Relaxed structures from a DFT study of an adlayer of Me-amd on Ru(10-15)

They can include metastable forms and reference structures, such as a clean host or a free molecule. Learned potentials proposed many of the starting structures, and made any amorphous part.

A slab (C28H63N14Ru80), relaxed in rev-vdW-DF2 with the first 40 atoms held:
185
Lattice="12.5651 0 0 -1.1695 10.7792 0 0 0 27.5" pbc="T T F"
Ru 6.883 0.747 6
Ru 6.591 3.442 6
Ru 6.299 6.136 6
Ru 6.006 8.831 6
Ru 0.308 0.034 6.134
Ru 0.016 2.728 6.134
Ru -0.276 5.423 6.134
Ru -0.569 8.118 6.134
Ru 4.544 1.856 6.803
Ru 4.252 4.551 6.803
Ru 3.96 7.246 6.803
Ru 3.667 9.941 6.803
Ru 10.535 1.143 6.937
Ru 10.242 3.838 6.937
Ru 9.95 6.533 6.937
Ru 9.657 9.227 6.937
Ru 2.498 0.271 7.607
Ru 2.205 2.966 7.607
Ru 1.913 5.661 7.607
Ru 1.621 8.355 7.607
Ru 8.196 2.252 7.741
Ru 7.903 4.947 7.741
Ru 7.611 7.642 7.741
Ru 7.318 10.337 7.741
Ru 0.159 1.381 8.41
Ru -0.134 4.075 8.41
Ru -0.426 6.77 8.41
Ru -0.718 9.465 8.41
Ru 6.149 0.667 8.544
Ru 5.857 3.362 8.544
Ru 5.564 6.057 8.544
Ru 5.272 8.752 8.544
Ru 10.385 2.49 9.214
Ru 10.092 5.185 9.214
Ru 9.8 7.88 9.214
Ru 9.508 10.574 9.214
Ru 3.81 1.777 9.348
Ru 3.518 4.471 9.348
Ru 3.225 7.166 9.348
Ru 2.933 9.861 9.348
Ru 8.34 0.917 10.002
Ru 8.056 3.602 10.018
Ru 7.765 6.309 10.049
Ru 7.464 8.978 10.02
Ru 1.768 0.186 10.114
Ru 1.492 2.883 10.119
Ru 1.185 5.573 10.131
Ru 0.905 8.269 10.121
Ru 5.994 2.022 10.777
Ru 5.684 4.726 10.822
Ru 5.424 7.392 10.79
Ru 5.1 10.09 10.771
Ru 11.395 6.657 10.946
Ru 11.098 9.369 10.932
Ru 11.951 1.293 10.953
Ru 11.673 3.985 10.974
Ru 3.936 0.432 11.607
Ru 3.672 3.151 11.635
Ru 3.356 5.792 11.616
Ru 3.051 8.525 11.638
Ru 8.756 10.504 11.647
Ru 9.369 5.115 11.676
Ru 9.556 2.391 11.827
Ru 9.004 7.835 11.865
Ru 1.57 1.542 12.28
Ru 1.295 4.201 12.337
Ru 1.013 6.894 12.303
Ru 0.72 9.62 12.332
Ru 7.522 0.782 12.456
Ru 7.179 3.541 12.459
Ru 6.587 8.917 12.456
Ru 6.976 6.238 12.558
Ru 11.4 7.984 13.138
Ru 11.09 10.701 13.101
Ru 11.764 2.617 13.223
Ru 11.675 5.3 13.175
Ru 5.296 1.952 13.293
Ru 4.637 7.345 13.261
Ru 4.257 10.074 13.292
Ru 4.895 4.62 13.396
H 9.406 10.34 13.74
N 9.679 2.513 13.948
H 9.526 4.641 13.928
N 9.221 8.236 14.035
H 2.109 5.394 14.13
H 3.072 0.896 14.213
H 1.993 3.57 14.195
H 7.968 3.767 14.244
N 8.355 0.627 14.338
C 9.092 3.751 14.413
N 7.772 6.488 14.546
N 0.274 10.392 14.464
H 1.511 1.741 14.567
C 9.571 9.543 14.593
H 6.971 9.338 14.695
C 2.137 0.859 14.801
C 9.183 1.504 14.814
C 2.287 4.502 14.766
H 4.251 8.152 14.907
H 1.708 7.197 15.007
C 8.537 7.476 14.955
N -0.143 8.179 14.977
H 5.183 6.575 15.135
N 3.672 4.471 15.171
H 6.478 4.982 15.156
H 2.355 8.796 15.209
H 10.492 9.515 15.181
H 5.646 10.311 15.249
C 6.73 10.309 15.176
N 5.649 1.751 15.334
N 11.497 4.94 15.269
H 10.495 6.728 15.349
H 8.812 9.916 15.281
N 3.595 10.423 15.255
N 12.185 2.74 15.386
C 0.079 9.433 15.402
H 9.188 3.878 15.502
H 0.366 6.191 15.493
H 7.41 2.791 15.571
H 1.58 4.577 15.597
C 7.183 5.689 15.607
C 0.76 7.194 15.578
H 12.353 0.706 15.694
C 4.681 7.407 15.715
H 2.437 0.951 15.854
C 5.126 0.71 15.974
C 11.869 3.876 15.988
C 10.774 5.935 16.034
C 2.779 9.467 15.95
C 6.493 2.624 16.122
H 7.931 5.104 16.166
H 3.792 6.928 16.158
H 7.117 10.291 16.203
C 9.486 1.52 16.291
C -0.123 1.624 16.276
H 6.023 3.59 16.326
H 6.647 6.303 16.335
C 8.661 7.822 16.426
C 3.832 4.364 16.539
H 9.872 5.502 16.493
N 5.573 8.113 16.501
H 1.988 9.978 16.491
H 10.121 0.671 16.571
H 9.985 2.444 16.582
H 1.011 7.407 16.632
H 0.875 1.662 16.731
H 2.111 3.034 16.738
H 9.635 8.273 16.654
H 7.857 8.503 16.749
H 3.329 8.891 16.698
H 11.354 6.403 16.847
H 8.571 1.416 16.884
C -0.101 9.697 16.887
H 11.739 1.56 17.114
H 6.775 2.172 17.083
N 4.877 4.858 17.137
H 8.546 6.94 17.061
H 11.38 9.782 17.079
H 0.366 10.614 17.263
C 2.766 3.65 17.356
C 5.028 0.69 17.48
C 11.903 4.013 17.502
H 0.256 8.856 17.491
H 4.135 0.157 17.827
H -0.232 4.984 17.783
C 5.412 8.387 17.806
H 5.905 0.156 17.894
H 4.997 1.701 17.898
H 10.888 3.985 17.935
H 2.143 4.364 17.919
H -0.068 3.234 17.983
H 3.25 3.002 18.1
H 3.649 7.114 18.096
N 6.311 9.199 18.352
C 5.084 4.638 18.548
C 4.271 7.83 18.647
H 5.379 3.593 18.78
H 5.913 5.28 18.888
H 3.631 8.648 19.019
H 4.208 4.868 19.185
H 4.667 7.319 19.536
C 6.232 9.458 19.771
H 5.273 9.918 20.095
H 7.035 10.156 20.055
H 6.361 8.548 20.395

A slab (C32H72N16Ru80), relaxed in rev-vdW-DF2 with the first 40 atoms held:
200
Lattice="12.5651 0 0 -1.1695 10.7792 0 0 0 27.5" pbc="T T F"
Ru 6.883 0.747 6
Ru 6.591 3.442 6
Ru 6.299 6.136 6
Ru 6.006 8.831 6
Ru 0.308 0.034 6.134
Ru 0.016 2.728 6.134
Ru -0.276 5.423 6.134
Ru -0.569 8.118 6.134
Ru 4.544 1.856 6.803
Ru 4.252 4.551 6.803
Ru 3.96 7.246 6.803
Ru 3.667 9.941 6.803
Ru 10.535 1.143 6.937
Ru 10.242 3.838 6.937
Ru 9.95 6.533 6.937
Ru 9.657 9.227 6.937
Ru 2.498 0.271 7.607
Ru 2.205 2.966 7.607
Ru 1.913 5.661 7.607
Ru 1.621 8.355 7.607
Ru 8.196 2.252 7.741
Ru 7.903 4.947 7.741
Ru 7.611 7.642 7.741
Ru 7.318 10.337 7.741
Ru 0.159 1.381 8.41
Ru -0.134 4.075 8.41
Ru -0.426 6.77 8.41
Ru -0.718 9.465 8.41
Ru 6.149 0.667 8.544
Ru 5.857 3.362 8.544
Ru 5.564 6.057 8.544
Ru 5.272 8.752 8.544
Ru 10.385 2.49 9.214
Ru 10.092 5.185 9.214
Ru 9.8 7.88 9.214
Ru 9.508 10.574 9.214
Ru 3.81 1.777 9.348
Ru 3.518 4.471 9.348
Ru 3.225 7.166 9.348
Ru 2.933 9.861 9.348
Ru 8.337 0.898 9.992
Ru 8.049 3.601 9.986
Ru 7.755 6.295 9.986
Ru 7.466 8.995 9.991
Ru 1.486 2.878 10.129
Ru 1.187 5.587 10.131
Ru 0.896 8.284 10.148
Ru 1.777 0.198 10.152
Ru 5.98 1.994 10.781
Ru 5.726 4.715 10.756
Ru 5.391 7.409 10.784
Ru 5.105 10.099 10.818
Ru 11.973 1.322 10.96
Ru 11.66 4.002 10.985
Ru 11.381 6.69 10.985
Ru 11.091 9.365 10.951
Ru 3.651 3.08 11.64
Ru 3.352 5.827 11.602
Ru 9.066 7.791 11.646
Ru 3.054 8.507 11.648
Ru 3.942 0.44 11.679
Ru 9.65 2.426 11.684
Ru 9.365 5.112 11.673
Ru 8.764 10.504 11.681
Ru 1.26 4.239 12.301
Ru 0.971 6.911 12.344
Ru 0.668 9.638 12.343
Ru 1.532 1.556 12.386
Ru 7.238 3.507 12.417
Ru 6.963 6.213 12.417
Ru 6.69 8.904 12.437
Ru 7.538 0.804 12.454
Ru 10.924 10.763 13.124
Ru 11.86 2.661 13.246
Ru 5.012 4.615 13.162
Ru 11.187 8.051 13.241
Ru 11.529 5.318 13.253
Ru 4.736 7.263 13.336
Ru 4.457 10.031 13.348
Ru 5.304 1.967 13.377
H 8.933 2.993 13.557
H 1.554 5.818 13.859
H 8.908 1.183 13.971
H 7.857 9.126 13.975
H 2.37 3.948 14.076
H 9.015 5.09 14.113
H 7.664 7.264 14.158
H 1.343 7.617 14.328
C 9.053 2.229 14.418
H 1.083 9.474 14.405
N 1.147 2.252 14.451
H 6.275 4.47 14.62
C 1.845 6.656 14.601
N 9.569 8.089 14.576
C 8.163 8.189 14.567
H 2.854 0.365 14.676
N 3.241 6.782 14.658
C 1.988 3.347 14.938
N 3.131 9.685 14.891
N 10.342 2.393 14.978
C 1.788 10.105 15.024
N 12.502 0.412 15.079
H 8.184 2.413 15.062
H 4.431 4.443 15.073
C 9.354 5.168 15.16
N 10.812 5.228 15.207
C 5.463 4.039 15.332
N 5.222 9.991 15.329
C 0.773 1.375 15.431
N 5.46 2.613 15.406
H 2.906 2.953 15.407
H 1.336 6.246 15.498
N 5.226 6.943 15.534
N 11.539 8.053 15.538
H 7.194 10.642 15.542
H 1.41 4.003 15.614
H 8.886 6.073 15.56
H 7.733 8.344 15.559
H 9.628 10.176 15.593
H 8.934 4.313 15.71
C 10.238 8.064 15.744
C 3.963 6.653 15.781
C 4.036 9.749 15.874
H 1.427 10.035 16.055
C 10.476 10.64 16.097
H 7.109 6.285 16.191
C 6.319 10.401 16.157
H 5.696 4.562 16.264
C 10.405 2.421 16.353
H 0.888 7.881 16.381
C 11.344 5.258 16.475
H 2.495 1.229 16.646
C 6.218 6.799 16.577
H 7.211 0.521 16.728
H 11.26 0.644 16.734
H 8.24 2.115 16.697
N 0.068 5.253 16.681
C -0.125 8.173 16.659
C 1.418 1.443 16.769
C 5.294 2.273 16.764
H 10.986 9.943 16.756
H 3.024 5.122 16.902
H 6.615 9.634 16.898
N 11.538 2.613 16.974
H 6.545 7.773 16.974
H -0.062 9.215 17.035
N 4.409 1.409 17.133
C 3.381 6.153 17.057
C 9.525 8.148 17.076
H 8.897 9.05 17.118
C 9.195 2.119 17.211
H 1.349 2.446 17.199
H 2.504 6.751 17.334
H 8.857 7.303 17.268
C 3.833 9.42 17.316
H 6.946 3.595 17.373
H 9.341 5.405 17.45
H 0.979 0.725 17.469
H 5.87 6.239 17.458
H -0.425 7.545 17.507
H 4.253 8.425 17.522
H 2.772 9.414 17.593
H 9.32 1.127 17.682
C 10.406 5.327 17.672
C 6.105 3.037 17.797
H 4.09 6.146 17.9
H 10.234 8.214 17.906
H 9.124 2.846 18.031
C 0.547 5.171 18.043
H 4.365 10.121 17.966
H 1.444 4.53 18.08
H 10.528 4.448 18.307
H 10.681 6.179 18.306
C 11.597 2.311 18.389
H 5.501 3.771 18.369
H 0.866 6.157 18.436
H 6.51 2.33 18.538
H 11.408 1.235 18.601
C 4.139 1.301 18.56
H 3.354 0.549 18.727
H 0.032 2.538 18.779
H -0.164 4.765 18.776
H 3.774 2.261 18.971
H 10.874 2.856 19.027
H 5.013 1.01 19.172
H 3.192 4.868 19.71
N 5.163 5.539 19.688
N 7.321 6.311 19.66
H 9.214 7.183 19.735
C 4.016 5.059 20.419
C 6.278 5.855 20.356
C 8.494 6.693 20.406
H 9.026 5.829 20.865
H 4.193 4.105 20.962
H 3.627 5.778 21.17
H 8.292 7.403 21.236
C 6.376 5.707 21.87
H 7.29 5.161 22.148
H 5.52 5.183 22.307
H 6.446 6.696 22.35

A slab (C32H72N16Ru80), relaxed in rev-vdW-DF2 with the first 40 atoms held:
200
Lattice="12.5651 0 0 -1.1695 10.7792 0 0 0 27.5" pbc="T T F"
Ru 6.883 0.747 6
Ru 6.591 3.442 6
Ru 6.299 6.136 6
Ru 6.006 8.831 6
Ru 0.308 0.034 6.134
Ru 0.016 2.728 6.134
Ru -0.276 5.423 6.134
Ru -0.569 8.118 6.134
Ru 4.544 1.856 6.803
Ru 4.252 4.551 6.803
Ru 3.96 7.246 6.803
Ru 3.667 9.941 6.803
Ru 10.535 1.143 6.937
Ru 10.242 3.838 6.937
Ru 9.95 6.533 6.937
Ru 9.657 9.227 6.937
Ru 2.498 0.271 7.607
Ru 2.205 2.966 7.607
Ru 1.913 5.661 7.607
Ru 1.621 8.355 7.607
Ru 8.196 2.252 7.741
Ru 7.903 4.947 7.741
Ru 7.611 7.642 7.741
Ru 7.318 10.337 7.741
Ru 0.159 1.381 8.41
Ru -0.134 4.075 8.41
Ru -0.426 6.77 8.41
Ru -0.718 9.465 8.41
Ru 6.149 0.667 8.544
Ru 5.857 3.362 8.544
Ru 5.564 6.057 8.544
Ru 5.272 8.752 8.544
Ru 10.385 2.49 9.214
Ru 10.092 5.185 9.214
Ru 9.8 7.88 9.214
Ru 9.508 10.574 9.214
Ru 3.81 1.777 9.348
Ru 3.518 4.471 9.348
Ru 3.225 7.166 9.348
Ru 2.933 9.861 9.348
Ru 8.349 0.906 10.01
Ru 8.049 3.608 10.008
Ru 7.755 6.29 9.991
Ru 7.465 8.992 9.99
Ru 1.776 0.19 10.126
Ru 1.496 2.878 10.13
Ru 1.196 5.583 10.12
Ru 0.893 8.28 10.132
Ru 5.972 2.015 10.806
Ru 5.669 4.719 10.799
Ru 5.374 7.413 10.78
Ru 5.111 10.109 10.784
Ru 11.981 1.289 11
Ru 11.678 3.988 11.002
Ru 11.374 6.667 10.979
Ru 11.093 9.386 10.991
Ru 3.939 0.443 11.632
Ru 3.371 5.805 11.638
Ru 9.066 7.797 11.626
Ru 3.051 8.514 11.628
Ru 9.655 2.415 11.674
Ru 3.659 3.117 11.663
Ru 9.368 5.103 11.66
Ru 8.764 10.49 11.677
Ru 1.594 1.533 12.327
Ru 1.282 4.189 12.322
Ru 0.953 6.918 12.32
Ru 0.696 9.611 12.335
Ru 7.55 0.813 12.436
Ru 7.205 3.558 12.424
Ru 6.918 6.23 12.42
Ru 6.663 8.92 12.411
Ru 12.02 2.625 13.192
Ru 11.188 7.999 13.207
Ru 11.6 5.302 13.288
Ru 4.695 7.341 13.333
Ru 4.471 10.065 13.283
Ru 11.116 10.747 13.307
Ru 5.375 2.005 13.376
Ru 4.912 4.644 13.385
H 9.283 2.963 13.63
H 1.712 6.003 13.732
H 9.363 1.178 13.916
H 7.935 6.318 13.929
H 9.811 4.969 14.044
H 9.395 10.428 14.03
H 7.462 8.196 14.057
H 7.864 4.138 14.246
H 1.995 4.35 14.159
H 1.259 9.466 14.239
H 2.781 0.46 14.385
C 9.547 2.173 14.397
C 8.12 7.346 14.431
N 9.482 7.633 14.411
H 1.103 7.672 14.401
C 1.791 6.817 14.547
H 2.621 2.749 14.555
N 3.149 7.164 14.62
N 10.885 2.371 14.854
N 3.177 9.963 14.878
C 1.802 10.25 14.853
N 6.627 2.58 15.006
C 2.495 3.761 14.981
C 7.1 3.93 15.041
H 6.284 4.713 14.986
H 8.757 2.28 15.15
C 10.009 4.966 15.18
N 5.276 10.163 15.191
C 9.667 10.452 15.174
N 3.752 4.37 15.315
H 7.307 9.785 15.312
H 1.414 6.227 15.396
H 7.741 7.155 15.436
N 11.386 8.002 15.369
H 9.66 3.993 15.501
N 11.373 5.227 15.517
H 9.295 5.704 15.545
H 9.269 9.485 15.468
N 11.046 10.637 15.471
H 10.176 0.44 15.555
H 7.994 0.681 15.621
N 5.084 7.338 15.589
C 10.127 7.758 15.6
N 4.669 1.855 15.754
H 1.724 3.714 15.763
C 3.789 7.239 15.79
C 4.116 10.072 15.827
H 1.268 10.282 15.818
C 6.543 10.413 15.786
H 7.609 4.193 15.988
C 5.852 2.245 16.096
C 11.126 2.394 16.219
H 0.476 8.929 16.182
C -0.197 8.108 16.386
H 2.742 2.125 16.507
H 0.365 7.179 16.463
N -0.235 2.603 16.635
H 6.669 8.27 16.597
C 3.662 1.581 16.739
C 4.047 4.497 16.656
H 6.605 6.481 16.731
C 6.006 7.405 16.683
H 3.352 0.546 16.757
C 11.382 10.646 16.799
C 11.623 5.292 16.855
C 9.422 7.667 16.926
H 6.547 10.224 16.875
H 9.428 1.224 16.997
H 9.161 2.951 17.002
N 5.27 4.756 17.049
H 8.873 6.728 17.046
H 8.68 8.467 17.041
C 9.929 2.185 17.145
H 2.309 6.412 17.06
C 3.003 7.256 17.056
H 2.365 8.147 17.071
N 0.048 10.771 17.217
N 0.247 5.578 17.341
C 4.01 10.02 17.325
H 1.971 4.399 17.372
H -0.643 8.275 17.376
C 6.491 2.254 17.462
H 9.528 4.858 17.487
H 9.297 10.297 17.485
H 7.135 1.371 17.577
H 7.128 3.134 17.59
C 2.996 4.335 17.736
H 5.501 7.476 17.658
H 4.669 9.235 17.714
H 2.996 9.817 17.671
H 5.5 0.18 17.781
H 3.984 1.84 17.757
H 10.129 7.743 17.751
C 10.524 5.059 17.887
C 10.313 10.422 17.86
C 0.141 2.64 18.014
H 3.61 7.236 17.965
H 1.057 2.051 18.139
H 10.229 2.231 18.196
H 5.765 2.256 18.281
H 3.12 3.396 18.288
H 0.403 3.665 18.287
H 10.814 4.213 18.523
C 5.527 4.931 18.46
H 3.133 5.124 18.482
H 10.57 9.54 18.462
H 11.482 0.483 18.564
H 6.613 5.064 18.618
H 10.446 5.919 18.564
C 0.371 10.527 18.602
C 0.35 5.962 18.736
H 2.548 0.142 18.817
H 11.966 2.282 18.757
H 0.403 9.438 18.836
H 5.042 5.83 18.894
H 1.395 6.212 18.969
H -0.249 6.864 18.979
H 5.207 4.088 19.102
H 0.86 0.203 19.346
H 0.042 5.186 19.465

A slab (Ru80), relaxed in rev-vdW-DF2 with the first 40 atoms held:
80
Lattice="12.5651 0 0 -1.1695 10.7792 0 0 0 27.5" pbc="T T F"
Ru 6.883 0.747 6
Ru 6.591 3.442 6
Ru 6.299 6.136 6
Ru 6.006 8.831 6
Ru 0.308 0.034 6.134
Ru 0.016 2.728 6.134
Ru -0.276 5.423 6.134
Ru -0.569 8.118 6.134
Ru 4.544 1.856 6.803
Ru 4.252 4.551 6.803
Ru 3.96 7.246 6.803
Ru 3.667 9.941 6.803
Ru 10.535 1.143 6.937
Ru 10.242 3.838 6.937
Ru 9.95 6.533 6.937
Ru 9.657 9.227 6.937
Ru 2.498 0.271 7.607
Ru 2.205 2.966 7.607
Ru 1.913 5.661 7.607
Ru 1.621 8.355 7.607
Ru 8.196 2.252 7.741
Ru 7.903 4.947 7.741
Ru 7.611 7.642 7.741
Ru 7.318 10.337 7.741
Ru 0.159 1.381 8.41
Ru -0.134 4.075 8.41
Ru -0.426 6.77 8.41
Ru -0.718 9.465 8.41
Ru 6.149 0.667 8.544
Ru 5.857 3.362 8.544
Ru 5.564 6.057 8.544
Ru 5.272 8.752 8.544
Ru 10.385 2.49 9.214
Ru 10.092 5.185 9.214
Ru 9.8 7.88 9.214
Ru 9.508 10.574 9.214
Ru 3.81 1.777 9.348
Ru 3.518 4.471 9.348
Ru 3.225 7.166 9.348
Ru 2.933 9.861 9.348
Ru 8.348 0.906 10.008
Ru 8.056 3.601 10.008
Ru 7.763 6.296 10.008
Ru 7.471 8.991 10.008
Ru 1.768 0.191 10.112
Ru 1.476 2.886 10.113
Ru 1.183 5.581 10.113
Ru 0.891 8.275 10.112
Ru 6.001 2.015 10.796
Ru 5.708 4.71 10.796
Ru 5.416 7.405 10.795
Ru 5.124 10.1 10.795
Ru 11.967 1.299 10.936
Ru 11.675 3.994 10.936
Ru 11.382 6.688 10.936
Ru 11.09 9.383 10.936
Ru 3.926 0.426 11.648
Ru 3.633 3.121 11.648
Ru 3.341 5.815 11.648
Ru 3.049 8.51 11.648
Ru 9.628 2.408 11.743
Ru 9.336 5.103 11.742
Ru 9.043 7.798 11.743
Ru 8.751 10.493 11.743
Ru 1.579 1.533 12.321
Ru 1.287 4.228 12.322
Ru 0.994 6.923 12.321
Ru 0.702 9.618 12.321
Ru 7.55 0.82 12.469
Ru 7.258 3.515 12.469
Ru 6.965 6.21 12.469
Ru 6.673 8.905 12.469
Ru 11.889 2.654 13.081
Ru 11.596 5.349 13.081
Ru 11.304 8.043 13.082
Ru 11.011 10.739 13.082
Ru 5.321 1.941 13.23
Ru 5.029 4.636 13.231
Ru 4.737 7.331 13.23
Ru 4.444 10.025 13.23
